Relaxed crystal structures

MgGeAs2 (I-42d), relaxed in PBE:
{"group": "I-42d", "cell": {"a": 6.018, "c": 11.271}, "sites": [["Mg", "4a", 0, 0, 0], ["Ge", "4b", 0, 0, 0.5], ["As", "8d", 0.2733, 0.25, 0.125]]}
